Relaxed crystal structures

SrHo2O4 (Pnma), relaxed in HSE06:
{"group": "Pnma", "cell": {"a": 10.048, "b": 3.383, "c": 11.855}, "sites": [["Sr", "4c", 0.2464, 0.25, 0.1493], ["Ho", "4c", 0.0753, 0.25, 0.3876], ["Ho", "4c", 0.0778, 0.25, 0.8899], ["O", "4c", 0.0751, 0.25, 0.5767], ["O", "4c", 0.2896, 0.25, 0.8272], ["O", "4c", 0.3761, 0.25, 0.5205], ["O", "4c", 0.4838, 0.25, 0.2838]]}

SrLu2O4 (Pnma), relaxed in HSE06:
{"group": "Pnma", "cell": {"a": 9.995, "b": 3.338, "c": 11.754}, "sites": [["Sr", "4c", 0.2457, 0.25, 0.15], ["Lu", "4c", 0.073, 0.25, 0.3876], ["Lu", "4c", 0.0789, 0.25, 0.8911], ["O", "4c", 0.0763, 0.25, 0.576], ["O", "4c", 0.2907, 0.25, 0.8305], ["O", "4c", 0.3779, 0.25, 0.5213], ["O", "4c", 0.4813, 0.25, 0.2835]]}

SrLu2O4 (Pnma), relaxed in PBEsol:
{"group": "Pnma", "cell": {"a": 9.892, "b": 3.316, "c": 11.667}, "sites": [["Sr", "4c", 0.2466, 0.25, 0.1507], ["Lu", "4c", 0.0752, 0.25, 0.3887], ["Lu", "4c", 0.0779, 0.25, 0.8908], ["O", "4c", 0.0755, 0.25, 0.5769], ["O", "4c", 0.2897, 0.25, 0.8293], ["O", "4c", 0.3764, 0.25, 0.5207], ["O", "4c", 0.4826, 0.25, 0.2831]]}

Sr2HfO4 (I4/mmm), relaxed in HSE06:
{"group": "I4/mmm", "cell": {"a": 4.095, "c": 12.713}, "sites": [["Sr", "4e", 0, 0, 0.3523], ["Hf", "2a", 0, 0, 0], ["O", "4c", 0, 0.5, 0], ["O", "4e", 0, 0, 0.1645]]}

Tl2SrO4 (Pnma), relaxed in HSE06:
{"group": "Pnma", "cell": {"a": 10.076, "b": 3.411, "c": 11.704}, "sites": [["Sr", "4c", 0.2457, 0.25, 0.1506], ["Tl", "4c", 0.0756, 0.25, 0.39], ["Tl", "4c", 0.0792, 0.25, 0.8916], ["O", "4c", 0.0869, 0.25, 0.5729], ["O", "4c", 0.2888, 0.25, 0.8232], ["O", "4c", 0.377, 0.25, 0.523], ["O", "4c", 0.4806, 0.25, 0.2793]]}

Sr3Lu8CdO16 (Pm), relaxed in HSE06:
{"group": "Pm", "cell": {"a": 9.937, "b": 3.325, "c": 11.704, "beta": 89.77}, "sites": [["Cd", "1a", 0.2457, 0, 0.15], ["Sr", "1b", 0.2594, 0.5, 0.6613], ["Sr", "1b", 0.7572, 0.5, 0.8625], ["Sr", "1a", 0.7526, 0, 0.3632], ["Lu", "1a", 0.0828, 0, 0.3939], ["Lu", "1b", 0.4279, 0.5, 0.9021], ["Lu", "1b", 0.9329, 0.5, 0.6221], ["Lu", "1a", 0.5725, 0, 0.1288], ["Lu", "1a", 0.0849, 0, 0.902], ["Lu", "1b", 0.4273, 0.5, 0.4011], ["Lu", "1b", 0.9256, 0.5, 0.121], ["Lu", "1a", 0.584, 0, 0.6218], ["O", "1a", 0.0824, 0, 0.5853], ["O", "1b", 0.4164, 0.5, 0.0955], ["O", "1b", 0.9317, 0.5, 0.4339], ["O", "1a", 0.5761, 0, 0.9403], ["O", "1a", 0.2952, 0, 0.8408], ["O", "1b", 0.2176, 0.5, 0.3337], ["O", "1b", 0.7124, 0.5, 0.1771], ["O", "1a", 0.7964, 0, 0.6837], ["O", "1a", 0.3822, 0, 0.5325], ["O", "1b", 0.133, 0.5, 0.0358], ["O", "1b", 0.6297, 0.5, 0.4941], ["O", "1a", 0.8854, 0, 0.9895], ["O", "1a", 0.5019, 0, 0.303], ["O", "1b", 0.0267, 0.5, 0.795], ["O", "1b", 0.5233, 0.5, 0.7318], ["O", "1a", 0.9825, 0, 0.2283]]}

Sr3Lu9O15N (Pm), relaxed in HSE06:
{"group": "Pm", "cell": {"a": 9.856, "b": 3.321, "c": 11.724, "beta": 89.62}, "sites": [["Lu", "1a", 0.24, 0, 0.162], ["Sr", "1b", 0.2615, 0.5, 0.6745], ["Sr", "1b", 0.7567, 0.5, 0.8741], ["Sr", "1a", 0.7549, 0, 0.3753], ["Lu", "1a", 0.089, 0, 0.4084], ["Lu", "1b", 0.4212, 0.5, 0.9181], ["Lu", "1b", 0.9336, 0.5, 0.6342], ["Lu", "1a", 0.5832, 0, 0.1397], ["Lu", "1a", 0.0892, 0, 0.9126], ["Lu", "1b", 0.4322, 0.5, 0.412], ["Lu", "1b", 0.9374, 0.5, 0.1283], ["Lu", "1a", 0.5836, 0, 0.6353], ["O", "1a", 0.0834, 0, 0.5959], ["O", "1b", 0.424, 0.5, 0.1136], ["O", "1b", 0.9386, 0.5, 0.441], ["O", "1a", 0.5741, 0, 0.953], ["O", "1a", 0.2982, 0, 0.8432], ["O", "1b", 0.2245, 0.5, 0.3355], ["O", "1b", 0.7225, 0.5, 0.1947], ["O", "1a", 0.7966, 0, 0.6935], ["O", "1a", 0.3818, 0, 0.5407], ["N", "1b", 0.1533, 0.5, 0.0488], ["O", "1b", 0.6331, 0.5, 0.5054], ["O", "1a", 0.8843, 0, 1.0025], ["O", "1a", 0.5032, 0, 0.3122], ["O", "1b", 0.0249, 0.5, 0.8041], ["O", "1b", 0.5244, 0.5, 0.7444], ["O", "1a", 1.0139, 0, 0.2318]]}

Sr3Lu8ZnO16 (Pm), relaxed in HSE06:
{"group": "Pm", "cell": {"a": 9.983, "b": 3.319, "c": 11.535, "beta": 90.56}, "sites": [["Lu", "1a", 0.24, 0, 0.175], ["Sr", "1b", 0.2503, 0.5, 0.652], ["Sr", "1b", 0.7567, 0.5, 0.8602], ["Sr", "1a", 0.7396, 0, 0.3624], ["Zn", "1a", 0.0385, 0, 0.3973], ["Lu", "1b", 0.4254, 0.5, 0.8977], ["Lu", "1b", 0.9275, 0.5, 0.6135], ["Lu", "1a", 0.5729, 0, 0.1231], ["Lu", "1a", 0.0853, 0, 0.9006], ["Lu", "1b", 0.4187, 0.5, 0.3987], ["Lu", "1b", 0.9306, 0.5, 0.1245], ["Lu", "1a", 0.5789, 0, 0.6201], ["O", "1a", 0.0745, 0, 0.5711], ["O", "1b", 0.4172, 0.5, 0.0906], ["O", "1b", 0.9124, 0.5, 0.4223], ["O", "1a", 0.5774, 0, 0.935], ["O", "1a", 0.2923, 0, 0.8362], ["O", "1b", 0.2356, 0.5, 0.2962], ["O", "1b", 0.7152, 0.5, 0.1765], ["O", "1a", 0.7941, 0, 0.6788], ["O", "1a", 0.3781, 0, 0.5302], ["O", "1b", 0.1365, 0.5, 0.0387], ["O", "1b", 0.6219, 0.5, 0.4904], ["O", "1a", 0.8886, 0, -0.0085], ["O", "1a", 0.4871, 0, 0.294], ["O", "1b", 0.0263, 0.5, 0.79], ["O", "1b", 0.5226, 0.5, 0.7294], ["O", "1a", 0.0138, 0, 0.2244]]}

LiSr6Lu17O32 (Pm), relaxed in HSE06:
{"group": "Pm", "cell": {"a": 9.893, "b": 6.64, "c": 11.701, "beta": 89.93}, "sites": [["Lu", "1a", 0.245, 0, 0.162], ["Li", "1b", 0.183, 0.5, 0.1455], ["Sr", "2c", 0.2573, 0.2506, 0.6674], ["Sr", "2c", 0.7542, 0.2517, 0.8666], ["Sr", "1a", 0.7457, 0, 0.3701], ["Sr", "1b", 0.751, 0.5, 0.3657], ["Lu", "1a", 0.0794, 0, 0.4028], ["Lu", "1b", 0.0882, 0.5, 0.3945], ["Lu", "2c", 0.4248, 0.249, 0.9092], ["Lu", "2c", 0.93, 0.2514, 0.6254], ["Lu", "1a", 0.5792, 0, 0.1295], ["Lu", "1b", 0.5541, 0.5, 0.1375], ["Lu", "1a", 0.0808, 0, 0.9051], ["Lu", "1b", 0.0856, 0.5, 0.9076], ["Lu", "2c", 0.4246, 0.2489, 0.4067], ["Lu", "2c", 0.9248, 0.2498, 0.1245], ["Lu", "1a", 0.5811, 0, 0.6291], ["Lu", "1b", 0.5812, 0.5, 0.626], ["O", "1a", 0.0791, 0, 0.592], ["O", "1b", 0.0801, 0.5, 0.587], ["O", "2c", 0.4153, 0.2279, 0.1001], ["O", "2c", 0.9302, 0.2506, 0.4348], ["O", "1a", 0.5784, 0, 0.9411], ["O", "1b", 0.5712, 0.5, 0.9491], ["O", "1a", 0.2922, 0, 0.8449], ["O", "1b", 0.2939, 0.5, 0.845], ["O", "2c", 0.2173, 0.2361, 0.337], ["O", "2c", 0.7127, 0.2543, 0.185], ["O", "1a", 0.7952, 0, 0.6886], ["O", "1b", 0.7939, 0.5, 0.6873], ["O", "1a", 0.3802, 0, 0.539], ["O", "1b", 0.3773, 0.5, 0.5366], ["O", "2c", 0.1348, 0.2385, 0.0419], ["O", "2c", 0.6285, 0.2475, 0.4998], ["O", "1a", 0.8799, 0, 0.9945], ["O", "1b", 0.8871, 0.5, 0.9946], ["O", "1a", 0.4933, 0, 0.3036], ["O", "1b", 0.5024, 0.5, 0.3132], ["O", "2c", 0.0243, 0.2537, 0.799], ["O", "2c", 0.5213, 0.2521, 0.7374], ["O", "1a", 0.0066, 0, 0.2234], ["O", "1b", 0.9961, 0.5, 0.2259]]}

Sr6Lu17AgO32 (Pm), relaxed in HSE06:
{"group": "Pm", "cell": {"a": 9.913, "b": 6.659, "c": 11.702, "beta": 89.89}, "sites": [["Lu", "1a", 0.245, 0, 0.162], ["Ag", "1b", 0.2544, 0.5, 0.1578], ["Sr", "2c", 0.2644, 0.2513, 0.6705], ["Sr", "2c", 0.7619, 0.2514, 0.8714], ["Sr", "1a", 0.7529, 0, 0.3753], ["Sr", "1b", 0.7599, 0.5, 0.3701], ["Lu", "1a", 0.0866, 0, 0.4091], ["Lu", "1b", 0.0921, 0.5, 0.3977], ["Lu", "2c", 0.4322, 0.2486, 0.9119], ["Lu", "2c", 0.9372, 0.2518, 0.6305], ["Lu", "1a", 0.5843, 0, 0.1343], ["Lu", "1b", 0.5705, 0.5, 0.1403], ["Lu", "1a", 0.0859, 0, 0.9055], ["Lu", "1b", 0.0947, 0.5, 0.9147], ["Lu", "2c", 0.4324, 0.2492, 0.4106], ["Lu", "2c", 0.9329, 0.2506, 0.1295], ["Lu", "1a", 0.5883, 0, 0.6332], ["Lu", "1b", 0.5887, 0.5, 0.63], ["O", "1a", 0.087, 0, 0.5983], ["O", "1b", 0.0867, 0.5, 0.59], ["O", "2c", 0.4213, 0.2288, 0.1037], ["O", "2c", 0.9365, 0.2467, 0.4412], ["O", "1a", 0.5841, 0, 0.9456], ["O", "1b", 0.5791, 0.5, 0.9525], ["O", "1a", 0.2995, 0, 0.8475], ["O", "1b", 0.3015, 0.5, 0.8496], ["O", "2c", 0.2234, 0.238, 0.3438], ["O", "2c", 0.719, 0.2522, 0.1866], ["O", "1a", 0.8024, 0, 0.6939], ["O", "1b", 0.8009, 0.5, 0.6912], ["O", "1a", 0.3876, 0, 0.5428], ["O", "1b", 0.3864, 0.5, 0.5407], ["O", "2c", 0.1399, 0.2265, 0.0431], ["O", "2c", 0.635, 0.2476, 0.5038], ["O", "1a", 0.886, 0, 0.9979], ["O", "1b", 0.8963, 0.5, 1.0007], ["O", "1a", 0.5025, 0, 0.3089], ["O", "1b", 0.5087, 0.5, 0.3147], ["O", "2c", 0.0313, 0.2581, 0.8034], ["O", "2c", 0.5289, 0.2521, 0.7413], ["O", "1a", 0.0159, 0, 0.2279], ["O", "1b", 0.979, 0.5, 0.2399]]}

Sr6Lu17AuO32 (Pm), relaxed in HSE06:
{"group": "Pm", "cell": {"a": 9.916, "b": 6.672, "c": 11.699, "beta": 89.79}, "sites": [["Lu", "1a", 0.245, 0, 0.162], ["Au", "1b", 0.2664, 0.5, 0.1265], ["Sr", "2c", 0.2645, 0.2514, 0.6652], ["Sr", "2c", 0.7621, 0.2512, 0.8675], ["Sr", "1a", 0.7537, 0, 0.3718], ["Sr", "1b", 0.7616, 0.5, 0.3674], ["Lu", "1a", 0.0861, 0, 0.4062], ["Lu", "1b", 0.0949, 0.5, 0.3903], ["Lu", "2c", 0.4318, 0.2488, 0.9073], ["Lu", "2c", 0.9374, 0.2522, 0.6259], ["Lu", "1a", 0.5856, 0, 0.1302], ["Lu", "1b", 0.5726, 0.5, 0.1374], ["Lu", "1a", 0.0861, 0, 0.9009], ["Lu", "1b", 0.0944, 0.5, 0.9086], ["Lu", "2c", 0.4334, 0.2492, 0.4066], ["Lu", "2c", 0.9334, 0.2509, 0.1257], ["Lu", "1a", 0.5889, 0, 0.6296], ["Lu", "1b", 0.5891, 0.5, 0.6262], ["O", "1a", 0.0869, 0, 0.5949], ["O", "1b", 0.0872, 0.5, 0.5845], ["O", "2c", 0.4201, 0.2238, 0.1004], ["O", "2c", 0.9366, 0.2465, 0.4372], ["O", "1a", 0.5835, 0, 0.9416], ["O", "1b", 0.5777, 0.5, 0.9496], ["O", "1a", 0.2997, 0, 0.8427], ["O", "1b", 0.3015, 0.5, 0.842], ["O", "2c", 0.2243, 0.2343, 0.3411], ["O", "2c", 0.7187, 0.2522, 0.1812], ["O", "1a", 0.803, 0, 0.6902], ["O", "1b", 0.8013, 0.5, 0.6875], ["O", "1a", 0.3891, 0, 0.5392], ["O", "1b", 0.3874, 0.5, 0.5365], ["O", "2c", 0.1397, 0.2235, 0.0392], ["O", "2c", 0.6359, 0.2472, 0.5005], ["O", "1a", 0.8863, 0, 0.9938], ["O", "1b", 0.8972, 0.5, -0.0035], ["O", "1a", 0.5044, 0, 0.3051], ["O", "1b", 0.512, 0.5, 0.3118], ["O", "2c", 0.0314, 0.258, 0.7992], ["O", "2c", 0.53, 0.2523, 0.7379], ["O", "1a", 0.0148, 0, 0.2245], ["O", "1b", 0.9753, 0.5, 0.2368]]}

Sr3YbLu8O16 (Pm), relaxed in HSE06:
{"group": "Pm", "cell": {"a": 9.946, "b": 3.33, "c": 11.724, "beta": 90.05}, "sites": [["Yb", "1a", 0.2457, 0, 0.15], ["Sr", "1b", 0.2552, 0.5, 0.6519], ["Sr", "1b", 0.7547, 0.5, 0.8516], ["Sr", "1a", 0.7469, 0, 0.3514], ["Lu", "1a", 0.0762, 0, 0.3871], ["Lu", "1b", 0.4258, 0.5, 0.8907], ["Lu", "1b", 0.9282, 0.5, 0.6131], ["Lu", "1a", 0.5717, 0, 0.115], ["Lu", "1a", 0.081, 0, 0.8934], ["Lu", "1b", 0.4211, 0.5, 0.3908], ["Lu", "1b", 0.9236, 0.5, 0.1107], ["Lu", "1a", 0.579, 0, 0.6102], ["O", "1a", 0.0775, 0, 0.5767], ["O", "1b", 0.4187, 0.5, 0.0803], ["O", "1b", 0.9259, 0.5, 0.4242], ["O", "1a", 0.5755, 0, 0.9269], ["O", "1a", 0.2915, 0, 0.8307], ["O", "1b", 0.211, 0.5, 0.3249], ["O", "1b", 0.71, 0.5, 0.1705], ["O", "1a", 0.7914, 0, 0.6713], ["O", "1a", 0.3769, 0, 0.5213], ["O", "1b", 0.1278, 0.5, 0.0253], ["O", "1b", 0.6232, 0.5, 0.4804], ["O", "1a", 0.8801, 0, 0.9801], ["O", "1a", 0.4837, 0, 0.2855], ["O", "1b", 0.0205, 0.5, 0.7855], ["O", "1b", 0.5186, 0.5, 0.7186], ["O", "1a", 0.9843, 0, 0.2171]]}

Sr6Lu17AgO32 (Pm), relaxed in PBE0:
{"group": "Pm", "cell": {"a": 9.911, "b": 6.66, "c": 11.7, "beta": 89.89}, "sites": [["Lu", "1a", 0.245, 0, 0.162], ["Ag", "1b", 0.2544, 0.5, 0.1575], ["Sr", "2c", 0.2641, 0.2513, 0.6703], ["Sr", "2c", 0.7616, 0.2515, 0.8712], ["Sr", "1a", 0.7529, 0, 0.375], ["Sr", "1b", 0.7599, 0.5, 0.3699], ["Lu", "1a", 0.0865, 0, 0.4089], ["Lu", "1b", 0.0921, 0.5, 0.3973], ["Lu", "2c", 0.4319, 0.2486, 0.9118], ["Lu", "2c", 0.9369, 0.2518, 0.6302], ["Lu", "1a", 0.5842, 0, 0.134], ["Lu", "1b", 0.5705, 0.5, 0.1401], ["Lu", "1a", 0.0856, 0, 0.9052], ["Lu", "1b", 0.0945, 0.5, 0.9146], ["Lu", "2c", 0.4323, 0.2492, 0.4103], ["Lu", "2c", 0.9327, 0.2506, 0.1293], ["Lu", "1a", 0.5881, 0, 0.633], ["Lu", "1b", 0.5885, 0.5, 0.6298], ["O", "1a", 0.0868, 0, 0.5982], ["O", "1b", 0.0866, 0.5, 0.5897], ["O", "2c", 0.4211, 0.2287, 0.1036], ["O", "2c", 0.9365, 0.2467, 0.4409], ["O", "1a", 0.5839, 0, 0.9453], ["O", "1b", 0.5789, 0.5, 0.9523], ["O", "1a", 0.2993, 0, 0.8471], ["O", "1b", 0.3013, 0.5, 0.8493], ["O", "2c", 0.2234, 0.2378, 0.3431], ["O", "2c", 0.7188, 0.2522, 0.1865], ["O", "1a", 0.8021, 0, 0.6937], ["O", "1b", 0.8006, 0.5, 0.691], ["O", "1a", 0.3873, 0, 0.5425], ["O", "1b", 0.386, 0.5, 0.5404], ["O", "2c", 0.1398, 0.2266, 0.0428], ["O", "2c", 0.635, 0.2475, 0.5036], ["O", "1a", 0.8857, 0, 0.9977], ["O", "1b", 0.8959, 0.5, 0.0005], ["O", "1a", 0.5025, 0, 0.3086], ["O", "1b", 0.5087, 0.5, 0.3145], ["O", "2c", 0.031, 0.2582, 0.8032], ["O", "2c", 0.5286, 0.2521, 0.7411], ["O", "1a", 0.0157, 0, 0.2277], ["O", "1b", 0.9789, 0.5, 0.2396]]}

Sr6Lu17AgO32 (P1), relaxed in HSE06:
{"group": "P1", "cell": {"a": 9.932, "b": 6.665, "c": 11.712, "alpha": 89.97, "beta": 89.94, "gamma": 89.99}, "sites": [["Lu", "1a", 0.245, 0, 0.164], ["Sr", "1a", 0.2582, 0.499, 0.1738], ["Sr", "1a", 0.2627, 0.2502, 0.6742], ["Sr", "1a", 0.2657, 0.75, 0.6736], ["Ag", "1a", 0.7629, 0.245, 0.8955], ["Sr", "1a", 0.7628, 0.7471, 0.8715], ["Sr", "1a", 0.7535, 0.0011, 0.3787], ["Sr", "1a", 0.7587, 0.4996, 0.3765], ["Lu", "1a", 0.0878, 0.0019, 0.4108], ["Lu", "1a", 0.0869, 0.4989, 0.409], ["Lu", "1a", 0.4442, 0.2495, 0.9095], ["Lu", "1a", 0.4318, 0.7534, 0.9145], ["Lu", "1a", 0.9322, 0.2506, 0.6408], ["Lu", "1a", 0.9391, 0.7498, 0.6316], ["Lu", "1a", 0.5824, 0.0004, 0.1368], ["Lu", "1a", 0.5859, 0.4991, 0.1397], ["Lu", "1a", 0.0862, 0.0006, 0.9104], ["Lu", "1a", 0.0894, 0.4986, 0.9124], ["Lu", "1a", 0.4318, 0.2493, 0.4135], ["Lu", "1a", 0.4317, 0.7519, 0.4121], ["Lu", "1a", 0.9297, 0.2497, 0.1293], ["Lu", "1a", 0.9335, 0.7505, 0.1345], ["Lu", "1a", 0.5877, 0.0008, 0.6348], ["Lu", "1a", 0.5881, 0.5, 0.6327], ["O", "1a", 0.0888, -0.0011, 0.5987], ["O", "1a", 0.0885, 0.5014, 0.5959], ["O", "1a", 0.4222, 0.2327, 0.1042], ["O", "1a", 0.4198, 0.7704, 0.1069], ["O", "1a", 0.938, 0.2501, 0.4464], ["O", "1a", 0.9386, 0.751, 0.4414], ["O", "1a", 0.5836, 0.9946, 0.9491], ["O", "1a", 0.5788, 0.5072, 0.9554], ["O", "1a", 0.2995, 0.0007, 0.8538], ["O", "1a", 0.3004, 0.5009, 0.8592], ["O", "1a", 0.2235, 0.2427, 0.3403], ["O", "1a", 0.2228, 0.7599, 0.3382], ["O", "1a", 0.7197, 0.252, 0.1956], ["O", "1a", 0.72, 0.7477, 0.1943], ["O", "1a", 0.8014, 0.9933, 0.6834], ["O", "1a", 0.8009, 0.5069, 0.683], ["O", "1a", 0.385, -0.0015, 0.5412], ["O", "1a", 0.3842, 0.5023, 0.5395], ["O", "1a", 0.1389, 0.2319, 0.0501], ["O", "1a", 0.1423, 0.7697, 0.0512], ["O", "1a", 0.6322, 0.2507, 0.5024], ["O", "1a", 0.631, 0.75, 0.5013], ["O", "1a", 0.8895, 0.9927, 0.0052], ["O", "1a", 0.8968, 0.5064, 0.0068], ["O", "1a", 0.4995, 0.0017, 0.3095], ["O", "1a", 0.4904, 0.4996, 0.305], ["O", "1a", 0.0424, 0.2542, 0.8029], ["O", "1a", 0.0297, 0.7457, 0.8068], ["O", "1a", 0.5135, 0.2516, 0.7336], ["O", "1a", 0.5252, 0.749, 0.7411], ["O", "1a", 0.0143, 0.0032, 0.2321], ["O", "1a", 0.9938, 0.4966, 0.2391]]}
